Relaxed surfaces of Cd8Mg2Sb3As17 (C2)

Miller indices refer to the conventional cell with roughly a = 9.5 Å, b = 7.8 Å, c = 23.6 Å, beta = 119.8°. A slab's termination, or an adsorbate's site, needn't be the most stable one. Unless it was free, the lattice is the bulk crystal's, which may come from another functional.

A (10-1) slab (51 As, 24 Cd, 6 Mg and 9 Sb atoms), relaxed in r2SCAN+rVV10 with the first 42 atoms held:
90
Lattice="7.8568 0 0 0 20.6599 0 0 0 29.4448" pbc="T T F"
Cd 0.004 5.115 11.475
As 5.834 3.357 11.768
As 3.502 9.821 11.841
Sb 4.174 20.151 11.841
As 5.834 16.285 11.915
Cd 0.004 14.528 12.208
Mg 3.928 13.409 12.529
As 1.915 3.788 12.816
Sb 0.263 7.654 12.788
As 2.022 11.52 12.806
As 7.372 17.979 12.79
Cd 3.92 2.029 13.106
Cd 7.839 0.9 13.464
As 3.456 5.467 13.7
As 5.895 12.011 13.684
As 4.297 15.806 13.75
As 5.896 19.66 13.77
Cd 0.031 10.219 14.055
Cd 3.959 8.914 14.352
As 1.968 20.133 14.637
As 0.368 3.327 14.657
As 1.967 7.122 14.722
As 7.385 13.666 14.707
Cd 3.911 18.233 14.943
Cd 7.848 17.105 15.301
As 3.444 1.155 15.617
As 5.95 7.613 15.601
Sb 4.191 11.48 15.619
As 5.844 15.345 15.591
Mg -0.001 5.724 15.878
Cd 3.932 4.606 16.199
As 1.906 2.848 16.492
As 7.43 9.312 16.566
As 1.906 15.776 16.639
Sb 0.246 19.642 16.566
Cd 3.932 14.019 16.932
Mg -0.001 12.9 17.253
As 5.844 3.28 17.54
Sb 4.191 7.145 17.512
As 5.95 11.011 17.53
As 3.444 17.47 17.515
Cd 7.848 1.52 17.83
As 3.283 19.816 7.455
Sb 5.734 9.073 7.814
As 6.086 4.253 7.932
As 3.331 17.501 7.945
Cd 7.734 2.281 8.392
Mg 0.383 14.443 8.433
As 1.491 0.123 8.666
Cd 5.576 14.934 8.763
As 1.113 16.915 8.785
As 2.085 12.502 8.872
As 7.603 5.87 8.951
Cd 3.977 10.582 9.294
Cd 3.623 1.499 9.382
Cd 7.808 9.434 9.697
As 4.498 3.894 9.794
As 5.91 7.386 9.842
As 5.892 20.636 9.892
As 3.42 14.146 10.088
Cd 0.149 18.956 10.27
Cd 3.985 17.675 10.599
As 2.01 8.156 10.844
Sb 0.335 11.999 10.818
As 1.94 15.907 10.905
As 7.34 1.636 10.983
Mg 3.824 6.202 11.065
Cd 3.8 0.454 18.315
As 7.365 4.983 18.315
As 2.005 11.586 18.469
As 0.477 15.222 18.539
As 1.977 19.131 18.502
Cd 3.908 9.71 18.732
Cd 0.08 8.425 19.244
Cd 7.732 17.624 19.345
As 5.917 6.619 19.435
As 3.583 13.209 19.431
As 4.516 2.756 19.53
As 5.951 19.825 19.522
Mg 3.732 5.194 19.971
Cd 3.781 16.61 20.092
As 7.662 0.704 20.347
As 1.978 14.755 20.411
As 1.514 6.439 20.616
Sb 0.86 10.669 20.688
Cd 7.818 4.257 20.868
As 6.126 2.314 21.354
As 3.239 9.787 21.44
Sb 5.78 18.043 21.38
As 3.291 7.483 21.762
